Relaxed structures from a DFT study of B substituting for Si at the (112)[1-10] symmetric tilt grain boundary in C11b MoSi2

They can include metastable forms and reference structures, such as a clean host or a free molecule. Learned potentials proposed many of the starting structures, and made any amorphous part.

A periodic cell (BMo56Si111), relaxed in r2SCAN with the first 20 atoms held:
168
Lattice="9.056 0 0 4.528 9.0347 0 0 0 28.2001" pbc="T T T"
Mo 1.132 0.516 0
Mo 5.66 0.516 0
Mo 5.66 5.033 0
Mo 10.188 5.033 0
Si 3.396 4.014 1.13
Si 7.924 4.014 1.13
Si 7.924 8.532 1.13
Si 12.452 8.532 1.13
Si 5.66 2.734 1.343
Si 10.188 2.734 1.343
Si 5.66 7.251 1.343
Si 10.188 7.251 1.343
Si 5.66 2.734 26.857
Si 10.188 2.734 26.857
Si 5.66 7.251 26.857
Si 10.188 7.251 26.857
Si 3.396 4.014 27.07
Si 7.924 4.014 27.07
Si 7.924 8.532 27.07
Si 12.452 8.532 27.07
Mo 3.396 1.693 2.21
Mo 7.924 1.693 2.21
Mo 3.396 6.21 2.209
Mo 7.924 6.21 2.209
Si 1.132 0.559 2.76
Si 5.66 0.559 2.756
Si 5.66 5.078 2.758
Si 10.188 5.077 2.757
Si 3.396 3.956 3.566
Si 7.924 3.956 3.566
Si 7.923 8.473 3.567
Si 12.452 8.473 3.567
Mo 5.66 2.822 4.105
Mo 10.188 2.82 4.107
Mo 5.66 7.339 4.105
Mo 10.188 7.339 4.103
Si 3.396 1.701 4.758
Si 7.923 1.701 4.758
Si 3.396 6.219 4.758
Si 7.923 6.219 4.758
Si 1.131 0.551 5.442
Si 5.659 0.552 5.429
Si 5.66 5.071 5.431
Si 10.188 5.069 5.428
Mo 3.394 3.954 6.107
Mo 7.925 3.954 6.107
Mo 7.923 8.473 6.108
Mo 12.452 8.473 6.108
Si 5.659 2.835 6.723
Si 10.187 2.829 6.721
Si 5.659 7.352 6.73
Si 10.187 7.352 6.722
Si 3.394 1.683 7.422
Si 7.924 1.683 7.422
Si 3.397 6.206 7.418
Si 7.921 6.206 7.418
Mo 5.659 0.567 8.033
Mo 5.659 5.083 8.035
Mo 10.187 5.08 8.037
Mo 1.131 0.562 8.06
Si 3.397 3.968 8.715
Si 7.921 3.968 8.715
Si 7.918 8.487 8.727
Si 12.457 8.487 8.727
Si 5.659 2.823 9.386
Si 10.187 2.783 9.351
Si 10.187 7.334 9.37
Si 5.659 7.353 9.413
Mo 3.384 1.702 10.045
Mo 7.935 1.702 10.045
Mo 3.391 6.212 10.027
Mo 7.927 6.212 10.027
Si 5.659 0.554 10.556
Si 5.659 5.114 10.582
Si 10.187 5.076 10.56
Si 1.131 0.572 10.71
Si 3.401 3.955 11.369
Si 7.917 3.954 11.369
Si 7.893 8.484 11.419
Si 12.481 8.484 11.42
Mo 5.659 2.823 11.912
Mo 10.187 7.331 11.895
Mo 10.187 2.843 12.003
Mo 5.659 7.331 11.962
Si 3.398 1.713 12.759
Si 7.92 1.713 12.759
Si 3.389 6.291 12.763
Si 7.928 6.291 12.763
Si 5.659 0.484 12.964
Si 5.659 5.019 12.978
Si 10.186 5.065 12.974
Si 1.131 0.28 14.101
B 10.19 2.461 14.1
Mo 3.313 3.951 14.099
Mo 8.004 3.951 14.1
Mo 8.046 8.473 14.1
Mo 12.328 8.473 14.1
Si 5.659 0.485 15.237
Si 5.659 5.02 15.223
Si 10.186 5.065 15.226
Si 3.397 1.713 15.44
Si 7.921 1.713 15.44
Si 3.39 6.291 15.438
Si 7.928 6.291 15.438
Mo 10.187 2.843 16.197
Mo 5.659 7.33 16.24
Mo 5.659 2.823 16.287
Mo 10.187 7.331 16.305
Si 3.401 3.954 16.832
Si 7.917 3.954 16.832
Si 7.894 8.483 16.782
Si 12.481 8.484 16.781
Si 1.131 0.572 17.489
Si 5.659 0.554 17.645
Si 5.659 5.114 17.619
Si 10.187 5.076 17.64
Mo 3.384 1.702 18.155
Mo 7.934 1.702 18.155
Mo 3.391 6.211 18.173
Mo 7.927 6.211 18.173
Si 5.659 2.823 18.814
Si 10.187 2.783 18.849
Si 10.188 7.335 18.831
Si 5.659 7.353 18.788
Si 3.397 3.968 19.485
Si 7.921 3.968 19.485
Si 7.918 8.487 19.473
Si 12.457 8.487 19.473
Mo 1.131 0.562 20.14
Mo 5.66 0.567 20.167
Mo 5.659 5.082 20.166
Mo 10.187 5.081 20.163
Si 3.395 1.684 20.778
Si 7.924 1.684 20.778
Si 3.398 6.206 20.782
Si 7.921 6.206 20.782
Si 5.66 2.835 21.477
Si 10.187 2.829 21.479
Si 5.66 7.352 21.47
Si 10.188 7.352 21.478
Mo 3.394 3.954 22.093
Mo 7.925 3.954 22.093
Mo 7.923 8.473 22.092
Mo 12.452 8.472 22.092
Si 1.131 0.551 22.758
Si 5.66 0.552 22.771
Si 5.66 5.071 22.769
Si 10.188 5.069 22.772
Si 3.396 1.701 23.442
Si 7.924 1.701 23.442
Si 3.396 6.219 23.441
Si 7.924 6.219 23.441
Mo 5.66 2.822 24.096
Mo 10.188 2.82 24.093
Mo 5.66 7.339 24.095
Mo 10.188 7.339 24.097
Si 3.396 3.956 24.634
Si 7.924 3.956 24.634
Si 7.923 8.473 24.633
Si 12.453 8.473 24.633
Si 1.132 0.559 25.44
Si 5.66 0.559 25.443
Si 5.66 5.078 25.442
Si 10.188 5.077 25.442
Mo 3.396 1.693 25.99
Mo 7.924 1.693 25.99
Mo 3.396 6.21 25.991
Mo 7.924 6.21 25.991

A periodic cell (BMo56Si111), relaxed in r2SCAN with the first 20 atoms held:
168
Lattice="9.056 0 0 4.528 9.0347 0 0 0 28.2001" pbc="T T T"
Mo 1.132 0.516 0
Mo 5.66 0.516 0
Mo 5.66 5.033 0
Mo 10.188 5.033 0
Si 3.396 4.014 1.13
Si 7.924 4.014 1.13
Si 7.924 8.532 1.13
Si 12.452 8.532 1.13
Si 5.66 2.734 1.343
Si 10.188 2.734 1.343
Si 5.66 7.251 1.343
Si 10.188 7.251 1.343
Si 5.66 2.734 26.857
Si 10.188 2.734 26.857
Si 5.66 7.251 26.857
Si 10.188 7.251 26.857
Si 3.396 4.014 27.07
Si 7.924 4.014 27.07
Si 7.924 8.532 27.07
Si 12.452 8.532 27.07
Mo 3.395 1.693 2.207
Mo 7.924 1.693 2.207
Mo 3.395 6.21 2.207
Mo 7.923 6.21 2.207
Si 1.131 0.559 2.759
Si 5.659 0.559 2.755
Si 5.659 5.077 2.756
Si 10.187 5.076 2.756
Si 3.394 3.956 3.564
Si 7.923 3.956 3.564
Si 7.922 8.473 3.564
Si 12.451 8.473 3.564
Mo 5.659 2.821 4.1
Mo 10.187 2.821 4.102
Mo 5.659 7.339 4.102
Mo 10.187 7.338 4.1
Si 3.394 1.701 4.756
Si 7.923 1.701 4.756
Si 3.395 6.218 4.756
Si 7.922 6.218 4.756
Si 1.13 0.553 5.44
Si 5.658 0.552 5.425
Si 5.658 5.07 5.427
Si 10.186 5.068 5.426
Mo 3.393 3.953 6.101
Mo 7.922 3.953 6.101
Mo 7.922 8.471 6.102
Mo 12.449 8.471 6.102
Si 5.658 2.834 6.721
Si 10.186 2.83 6.726
Si 10.185 7.349 6.719
Si 5.658 7.352 6.728
Si 3.391 1.683 7.417
Si 7.924 1.683 7.417
Si 3.395 6.203 7.415
Si 7.92 6.203 7.415
Mo 1.129 0.563 8.043
Mo 5.657 0.564 8.025
Mo 5.657 5.083 8.029
Mo 10.185 5.081 8.028
Si 3.391 3.963 8.709
Si 7.923 3.963 8.709
Si 7.914 8.483 8.712
Si 12.455 8.483 8.712
Si 5.657 2.818 9.377
Si 10.185 2.8 9.39
Si 10.185 7.331 9.372
Si 5.657 7.357 9.411
Mo 3.391 1.692 10.027
Mo 7.922 1.692 10.027
Mo 3.396 6.211 10.027
Mo 7.917 6.211 10.027
Si 5.656 0.561 10.555
Si 5.656 5.087 10.558
Si 10.184 5.064 10.559
Si 1.129 0.575 10.699
Si 3.395 3.947 11.376
Si 7.917 3.947 11.376
Si 7.921 8.48 11.379
Si 12.447 8.48 11.379
Mo 5.656 2.824 11.911
Mo 10.184 2.8 11.937
Mo 10.184 7.335 11.906
Mo 5.656 7.399 11.967
Si 3.342 1.748 12.766
Si 7.97 1.748 12.766
Si 3.393 6.3 12.764
Si 7.919 6.301 12.763
B 1.126 0.46 12.899
Si 5.656 0.506 12.964
Si 5.656 5.019 12.971
Si 10.184 5.01 12.968
Mo 3.389 3.99 14.096
Mo 7.921 3.99 14.096
Mo 7.921 8.51 14.09
Mo 12.444 8.509 14.09
Si 1.127 0.498 14.958
Si 5.655 0.489 15.219
Si 5.655 5.016 15.224
Si 10.183 5.015 15.223
Si 3.376 1.764 15.424
Si 7.935 1.764 15.424
Si 3.39 6.296 15.427
Si 7.921 6.296 15.427
Mo 5.656 2.817 16.283
Mo 10.183 2.816 16.263
Mo 10.184 7.332 16.29
Mo 5.656 7.352 16.257
Si 3.392 3.951 16.825
Si 7.919 3.951 16.825
Si 7.914 8.477 16.817
Si 12.454 8.477 16.817
Si 1.128 0.564 17.551
Si 5.656 0.557 17.637
Si 5.656 5.084 17.635
Si 10.184 5.069 17.639
Mo 3.391 1.693 18.169
Mo 7.921 1.693 18.169
Mo 3.393 6.211 18.174
Mo 7.919 6.211 18.174
Si 5.656 2.815 18.821
Si 10.184 2.803 18.812
Si 5.656 7.345 18.805
Si 10.184 7.331 18.827
Si 3.392 3.962 19.491
Si 7.921 3.962 19.491
Si 7.917 8.482 19.486
Si 12.452 8.482 19.486
Mo 1.129 0.561 20.157
Mo 5.657 0.562 20.173
Mo 5.657 5.08 20.171
Mo 10.185 5.079 20.172
Si 3.391 1.683 20.782
Si 7.923 1.683 20.782
Si 3.394 6.202 20.784
Si 7.92 6.202 20.784
Si 5.657 2.832 21.479
Si 10.185 2.829 21.476
Si 10.185 7.348 21.48
Si 5.657 7.35 21.475
Mo 3.393 3.952 22.099
Mo 7.922 3.952 22.099
Mo 7.921 8.47 22.098
Mo 12.45 8.47 22.098
Si 1.13 0.551 22.765
Si 5.658 0.551 22.774
Si 5.658 5.069 22.772
Si 10.186 5.067 22.774
Si 3.394 1.7 23.444
Si 7.922 1.7 23.444
Si 3.394 6.217 23.444
Si 7.922 6.217 23.444
Mo 5.658 2.82 24.1
Mo 10.186 2.82 24.098
Mo 5.658 7.338 24.098
Mo 10.186 7.338 24.1
Si 3.394 3.955 24.636
Si 7.923 3.955 24.636
Si 7.922 8.473 24.636
Si 12.451 8.473 24.636
Si 1.131 0.559 25.442
Si 5.659 0.559 25.444
Si 5.659 5.077 25.444
Si 10.187 5.076 25.444
Mo 3.395 1.692 25.993
Mo 7.923 1.692 25.993
Mo 3.395 6.21 25.993
Mo 7.923 6.21 25.993

A slab (BMo56Si111), relaxed in r2SCAN with the first 20 atoms held:
168
Lattice="9.056 0 0 4.528 9.0347 0 0 0 40.27" pbc="T T F"
Si 5.659 2.78 17.809
Si 10.187 2.78 17.809
Si 5.659 7.297 17.809
Si 10.187 7.297 17.809
Si 3.395 4.061 18.023
Si 7.923 4.061 18.023
Si 7.923 8.578 18.023
Si 12.451 8.578 18.023
Mo 1.131 0.563 19.155
Mo 5.659 0.563 19.155
Mo 5.659 5.081 19.155
Mo 10.187 5.081 19.155
Si 3.395 4.065 20.284
Si 7.923 4.065 20.284
Si 7.923 8.582 20.284
Si 12.451 8.582 20.284
Si 5.659 2.782 20.499
Si 10.187 2.782 20.499
Si 5.659 7.3 20.499
Si 10.187 7.3 20.499
Si 3.396 2.139 6.498
Si 7.924 2.139 6.498
Si 3.396 6.656 6.498
Si 7.924 6.656 6.498
Mo 5.66 2.809 7.292
Mo 10.188 2.809 7.292
Mo 5.66 7.326 7.292
Mo 10.188 7.326 7.292
Si 3.397 3.993 7.931
Si 7.925 3.993 7.931
Si 7.925 8.511 7.931
Si 12.453 8.511 7.931
Si 1.132 0.597 8.425
Si 5.66 0.597 8.425
Si 5.66 5.114 8.425
Si 10.188 5.114 8.425
Mo 3.396 1.732 9.191
Mo 7.924 1.732 9.191
Mo 3.396 6.249 9.191
Mo 7.924 6.249 9.191
Si 5.66 2.846 9.805
Si 10.188 2.846 9.805
Si 5.66 7.363 9.805
Si 10.188 7.363 9.805
Si 3.396 3.993 10.47
Si 7.924 3.993 10.47
Si 7.924 8.511 10.47
Si 12.452 8.511 10.47
Mo 1.132 0.601 11.131
Mo 5.66 0.601 11.131
Mo 5.66 5.118 11.131
Mo 10.188 5.118 11.131
Si 3.396 1.725 11.763
Si 7.924 1.725 11.763
Si 3.396 6.242 11.763
Si 7.924 6.242 11.763
Si 5.66 2.868 12.448
Si 10.188 2.868 12.448
Si 5.66 7.385 12.448
Si 10.188 7.385 12.448
Mo 3.396 3.997 13.073
Mo 7.924 3.997 13.073
Mo 7.924 8.514 13.073
Mo 12.452 8.514 13.073
Si 1.132 0.598 13.729
Si 5.66 0.598 13.729
Si 5.66 5.115 13.729
Si 10.188 5.115 13.729
Si 3.396 1.743 14.412
Si 7.923 1.743 14.412
Si 3.396 6.26 14.412
Si 7.923 6.26 14.412
Mo 5.659 2.866 15.064
Mo 10.187 2.866 15.064
Mo 5.659 7.384 15.064
Mo 10.187 7.384 15.064
Si 3.395 4.001 15.598
Si 7.923 4.001 15.598
Si 7.923 8.519 15.598
Si 12.451 8.519 15.598
Si 1.131 0.605 16.402
Si 5.659 0.605 16.402
Si 5.659 5.122 16.401
Si 10.187 5.122 16.402
Mo 3.395 1.738 16.955
Mo 7.923 1.738 16.955
Mo 3.395 6.256 16.955
Mo 7.923 6.256 16.955
Mo 3.395 1.742 21.355
Mo 7.923 1.742 21.355
Mo 3.395 6.259 21.356
Mo 7.923 6.259 21.356
Si 1.131 0.608 21.902
Si 5.659 0.607 21.903
Si 5.659 5.124 21.902
Si 10.187 5.125 21.902
Si 3.395 4.005 22.71
Si 7.923 4.005 22.71
Si 7.923 8.522 22.71
Si 12.451 8.522 22.71
Mo 5.659 2.87 23.246
Mo 10.187 2.87 23.245
Mo 5.659 7.387 23.246
Mo 10.187 7.387 23.246
Si 3.396 1.75 23.897
Si 7.923 1.75 23.897
Si 3.395 6.267 23.896
Si 7.923 6.267 23.896
Si 1.131 0.602 24.571
Si 5.659 0.602 24.574
Si 5.659 5.118 24.573
Si 10.187 5.119 24.573
Mo 3.396 4.004 25.24
Mo 7.923 4.004 25.24
Mo 7.923 8.52 25.24
Mo 12.452 8.52 25.24
Si 5.66 2.881 25.861
Si 10.188 2.882 25.859
Si 5.66 7.397 25.857
Si 10.188 7.398 25.861
Si 3.396 1.734 26.546
Si 7.923 1.734 26.546
Si 3.396 6.249 26.544
Si 7.923 6.249 26.544
Mo 1.132 0.613 27.173
Mo 5.66 0.612 27.178
Mo 5.66 5.131 27.178
Mo 10.188 5.132 27.178
Si 3.397 4.006 27.84
Si 7.923 4.006 27.84
Si 7.925 8.524 27.837
Si 12.451 8.524 27.837
Si 5.66 2.855 28.506
Si 10.188 2.859 28.498
Si 5.66 7.378 28.494
Si 10.188 7.378 28.506
Mo 3.4 1.738 29.139
Mo 7.921 1.737 29.139
Mo 3.396 6.255 29.146
Mo 7.925 6.255 29.146
Si 1.132 0.614 29.774
Si 5.661 0.61 29.801
Si 5.661 5.12 29.789
Si 10.188 5.131 29.792
Si 3.397 3.976 30.471
Si 7.924 3.976 30.471
Si 7.925 8.507 30.466
Si 12.453 8.506 30.466
Mo 5.66 2.856 31.087
Mo 10.188 2.874 31.066
Mo 5.661 7.387 31.054
Mo 10.189 7.391 31.089
Si 3.4 6.237 31.815
Si 7.922 6.237 31.815
Si 3.406 1.732 31.862
Si 7.915 1.732 31.862
Si 1.133 0.672 32.286
Si 5.66 5.133 32.344
Si 10.189 5.137 32.348
Si 5.66 0.602 32.37
Mo 3.397 3.953 32.98
Mo 7.925 3.953 32.979
Mo 7.833 8.435 32.972
Mo 12.545 8.434 32.971
B 5.661 8.015 33.294
Si 5.661 3.289 33.782
Si 10.189 3.284 33.776
Si 10.19 7.789 33.783

A slab (BMo56Si111), relaxed in r2SCAN with the first 20 atoms held:
168
Lattice="9.056 0 0 4.528 9.0347 0 0 0 40.27" pbc="T T F"
Si 5.659 2.78 17.809
Si 10.187 2.78 17.809
Si 5.659 7.297 17.809
Si 10.187 7.297 17.809
Si 3.395 4.061 18.023
Si 7.923 4.061 18.023
Si 7.923 8.578 18.023
Si 12.451 8.578 18.023
Mo 1.131 0.563 19.155
Mo 5.659 0.563 19.155
Mo 5.659 5.081 19.155
Mo 10.187 5.081 19.155
Si 3.395 4.065 20.284
Si 7.923 4.065 20.284
Si 7.923 8.582 20.284
Si 12.451 8.582 20.284
Si 5.659 2.782 20.499
Si 10.187 2.782 20.499
Si 5.659 7.3 20.499
Si 10.187 7.3 20.499
Si 3.395 2.14 6.498
Si 7.923 2.14 6.498
Si 3.395 6.657 6.498
Si 7.923 6.657 6.498
Mo 5.659 2.81 7.292
Mo 10.187 2.81 7.292
Mo 5.659 7.327 7.292
Mo 10.187 7.327 7.292
Si 3.395 3.994 7.931
Si 7.923 3.994 7.931
Si 7.923 8.512 7.931
Si 12.451 8.512 7.931
Si 1.131 0.598 8.425
Si 5.659 0.598 8.425
Si 5.659 5.115 8.425
Si 10.187 5.115 8.425
Mo 3.395 1.733 9.191
Mo 7.923 1.733 9.191
Mo 3.395 6.25 9.191
Mo 7.923 6.25 9.191
Si 5.659 2.847 9.805
Si 10.187 2.847 9.805
Si 5.659 7.364 9.805
Si 10.187 7.364 9.805
Si 3.395 3.994 10.47
Si 7.923 3.994 10.47
Si 7.923 8.511 10.47
Si 12.451 8.511 10.47
Mo 1.131 0.602 11.131
Mo 5.659 0.602 11.131
Mo 5.659 5.119 11.131
Mo 10.187 5.119 11.131
Si 3.395 1.726 11.763
Si 7.923 1.726 11.763
Si 3.395 6.243 11.763
Si 7.923 6.243 11.763
Si 5.659 2.868 12.448
Si 10.187 2.868 12.448
Si 5.659 7.386 12.448
Si 10.187 7.386 12.448
Mo 3.395 3.997 13.073
Mo 7.923 3.997 13.073
Mo 7.923 8.515 13.073
Mo 12.451 8.515 13.073
Si 1.131 0.598 13.729
Si 5.659 0.598 13.729
Si 5.659 5.116 13.729
Si 10.187 5.116 13.729
Si 3.395 1.743 14.412
Si 7.923 1.743 14.412
Si 3.395 6.261 14.412
Si 7.923 6.261 14.412
Mo 5.659 2.867 15.064
Mo 10.187 2.867 15.064
Mo 5.659 7.384 15.064
Mo 10.187 7.384 15.064
Si 3.395 4.002 15.598
Si 7.923 4.002 15.598
Si 7.923 8.519 15.598
Si 12.451 8.519 15.598
Si 1.131 0.605 16.402
Si 5.659 0.605 16.402
Si 5.659 5.122 16.402
Si 10.187 5.122 16.402
Mo 3.395 1.739 16.955
Mo 7.923 1.739 16.955
Mo 3.395 6.256 16.955
Mo 7.923 6.256 16.955
Mo 3.395 1.741 21.354
Mo 7.923 1.741 21.354
Mo 3.395 6.259 21.354
Mo 7.923 6.259 21.354
Si 1.131 0.607 21.904
Si 5.659 0.607 21.903
Si 5.659 5.125 21.904
Si 10.187 5.124 21.903
Si 3.395 4.004 22.71
Si 7.923 4.004 22.71
Si 7.922 8.521 22.709
Si 12.451 8.521 22.709
Mo 5.659 2.869 23.243
Mo 10.187 2.869 23.244
Mo 5.659 7.386 23.244
Mo 10.187 7.386 23.244
Si 3.394 1.748 23.896
Si 7.923 1.748 23.896
Si 3.395 6.266 23.897
Si 7.922 6.266 23.897
Si 1.131 0.601 24.578
Si 5.659 0.601 24.573
Si 5.659 5.119 24.574
Si 10.187 5.118 24.573
Mo 3.394 4.002 25.237
Mo 7.922 4.002 25.237
Mo 7.923 8.518 25.237
Mo 12.45 8.518 25.237
Si 5.658 2.88 25.86
Si 10.186 2.878 25.86
Si 5.658 7.396 25.863
Si 10.186 7.396 25.86
Si 3.393 1.731 26.544
Si 7.924 1.731 26.544
Si 3.396 6.248 26.546
Si 7.921 6.248 26.546
Mo 1.13 0.609 27.174
Mo 5.658 0.61 27.172
Mo 5.658 5.131 27.176
Mo 10.186 5.13 27.175
Si 3.393 4.002 27.838
Si 7.924 4.002 27.838
Si 7.918 8.521 27.835
Si 12.454 8.521 27.835
Si 5.658 2.856 28.499
Si 10.186 2.85 28.498
Si 5.658 7.386 28.52
Si 10.186 7.374 28.502
Mo 3.393 1.732 29.127
Mo 7.924 1.732 29.127
Mo 3.397 6.251 29.145
Mo 7.92 6.251 29.145
Si 5.658 0.617 29.79
Si 5.658 5.127 29.794
Si 10.186 5.119 29.793
Si 1.13 0.613 29.86
Si 7.938 8.501 30.448
Si 12.435 8.501 30.448
Si 3.402 3.969 30.466
Si 7.915 3.969 30.466
Mo 5.658 2.87 31.068
Mo 10.186 2.857 31.056
Mo 5.658 7.414 31.089
Mo 10.186 7.377 31.071
Si 3.269 1.697 31.841
Si 8.048 1.697 31.841
Si 3.399 6.247 31.844
Si 7.918 6.247 31.844
B 1.13 0.517 32.094
Si 5.658 0.642 32.311
Si 5.658 5.118 32.342
Si 10.186 5.121 32.34
Mo 7.924 8.502 32.934
Mo 12.449 8.502 32.934
Mo 3.386 3.913 32.97
Mo 7.931 3.913 32.97
Si 5.659 3.22 33.727
Si 10.186 3.213 33.719
Si 5.658 8.196 33.682
Si 10.186 7.834 33.753

A slab (BMo56Si111), relaxed in r2SCAN with the first 20 atoms held:
168
Lattice="9.056 0 0 4.528 9.0347 0 0 0 40.27" pbc="T T F"
Si 5.659 2.78 17.809
Si 10.187 2.78 17.809
Si 5.659 7.297 17.809
Si 10.187 7.297 17.809
Si 3.395 4.061 18.023
Si 7.923 4.061 18.023
Si 7.923 8.578 18.023
Si 12.451 8.578 18.023
Mo 1.131 0.563 19.155
Mo 5.659 0.563 19.155
Mo 5.659 5.081 19.155
Mo 10.187 5.081 19.155
Si 3.395 4.065 20.284
Si 7.923 4.065 20.284
Si 7.923 8.582 20.284
Si 12.451 8.582 20.284
Si 5.659 2.782 20.499
Si 10.187 2.782 20.499
Si 5.659 7.3 20.499
Si 10.187 7.3 20.499
Si 7.836 2.07 6.426
Si 3.381 2.144 6.494
Si 7.822 6.607 6.513
Si 3.376 6.423 6.551
B 9.07 0.7 7.154
Mo 5.64 2.847 7.282
Mo 10.158 2.777 7.339
Mo 10.139 7.278 7.28
Mo 5.63 7.436 7.307
Si 12.271 8.445 7.843
Si 3.361 4.037 7.873
Si 7.918 3.982 7.896
Si 7.957 8.503 7.898
Si 5.63 0.616 8.406
Si 10.152 5.104 8.442
Si 5.658 5.157 8.368
Si 1.321 0.565 8.616
Mo 3.406 1.747 9.186
Mo 7.929 1.722 9.156
Mo 3.383 6.263 9.186
Mo 7.909 6.251 9.189
Si 5.673 2.871 9.78
Si 10.189 2.857 9.836
Si 5.646 7.35 9.816
Si 10.175 7.361 9.804
Si 3.402 4.01 10.459
Si 7.914 3.999 10.465
Si 7.937 8.509 10.477
Si 12.448 8.52 10.454
Mo 1.135 0.602 11.146
Mo 5.662 0.609 11.117
Mo 5.657 5.12 11.129
Mo 10.18 5.118 11.133
Si 3.402 1.733 11.766
Si 7.924 1.728 11.756
Si 3.39 6.241 11.769
Si 7.92 6.242 11.766
Si 5.659 2.874 12.443
Si 10.188 7.393 12.446
Si 10.188 2.871 12.46
Si 5.658 7.387 12.452
Mo 3.395 3.998 13.071
Mo 7.924 3.999 13.069
Mo 7.923 8.518 13.071
Mo 12.451 8.519 13.069
Si 1.132 0.596 13.747
Si 5.659 0.6 13.726
Si 5.659 5.117 13.726
Si 10.187 5.118 13.732
Si 3.397 1.746 14.412
Si 7.922 1.745 14.409
Si 3.395 6.263 14.413
Si 7.923 6.262 14.412
Mo 5.66 2.868 15.059
Mo 10.187 2.868 15.065
Mo 5.659 7.384 15.063
Mo 10.187 7.386 15.06
Si 3.396 4.003 15.598
Si 7.923 4.002 15.598
Si 7.924 8.52 15.599
Si 12.45 8.521 15.597
Si 1.131 0.605 16.408
Si 5.659 0.606 16.401
Si 5.659 5.121 16.403
Si 10.187 5.123 16.404
Mo 3.396 1.739 16.954
Mo 7.923 1.739 16.953
Mo 3.395 6.257 16.953
Mo 7.923 6.257 16.953
Mo 3.395 1.741 21.353
Mo 7.923 1.741 21.353
Mo 3.395 6.259 21.354
Mo 7.923 6.259 21.354
Si 1.131 0.607 21.905
Si 5.659 0.607 21.904
Si 5.659 5.125 21.904
Si 10.187 5.125 21.904
Si 3.395 4.004 22.709
Si 7.923 4.004 22.709
Si 7.923 8.521 22.71
Si 12.451 8.521 22.71
Mo 5.659 2.868 23.243
Mo 10.187 2.869 23.243
Mo 5.659 7.386 23.243
Mo 10.187 7.386 23.243
Si 3.395 1.748 23.897
Si 7.923 1.748 23.897
Si 3.395 6.265 23.897
Si 7.923 6.265 23.897
Si 1.131 0.6 24.576
Si 5.659 0.6 24.573
Si 5.659 5.118 24.573
Si 10.187 5.118 24.574
Mo 3.395 4.001 25.236
Mo 7.923 4.001 25.236
Mo 7.923 8.518 25.237
Mo 12.451 8.518 25.237
Si 5.659 2.878 25.861
Si 10.187 2.878 25.86
Si 5.659 7.395 25.864
Si 10.187 7.395 25.861
Si 3.395 1.731 26.546
Si 7.923 1.731 26.545
Si 3.396 6.247 26.547
Si 7.922 6.247 26.547
Mo 1.131 0.61 27.172
Mo 5.659 0.608 27.174
Mo 5.659 5.128 27.172
Mo 10.187 5.128 27.172
Si 3.396 4.004 27.84
Si 7.923 4.004 27.84
Si 7.921 8.52 27.839
Si 12.453 8.52 27.839
Si 5.659 2.856 28.502
Si 10.187 2.853 28.492
Si 5.659 7.376 28.517
Si 10.187 7.37 28.502
Mo 3.4 1.733 29.132
Mo 7.919 1.734 29.132
Mo 3.393 6.249 29.139
Mo 7.926 6.249 29.139
Si 1.131 0.618 29.819
Si 5.659 0.605 29.789
Si 5.659 5.123 29.788
Si 10.188 5.127 29.8
Si 3.395 3.983 30.468
Si 7.924 3.983 30.468
Si 7.921 8.499 30.465
Si 12.454 8.499 30.465
Mo 5.659 2.865 31.077
Mo 10.187 2.865 31.052
Mo 5.659 7.39 31.05
Mo 10.187 7.375 31.076
Si 3.364 1.724 31.836
Si 7.954 1.725 31.835
Si 3.407 6.258 31.847
Si 7.912 6.258 31.846
Si 5.659 0.594 32.315
Si 5.659 5.137 32.336
Si 1.132 0.548 32.411
Si 10.188 5.11 32.367
Mo 3.387 3.93 32.973
Mo 7.931 3.931 32.973
Mo 7.942 8.493 32.959
Mo 12.432 8.494 32.959
Si 10.187 3.086 33.668
Si 10.187 7.753 33.742
Si 5.659 3.282 33.766
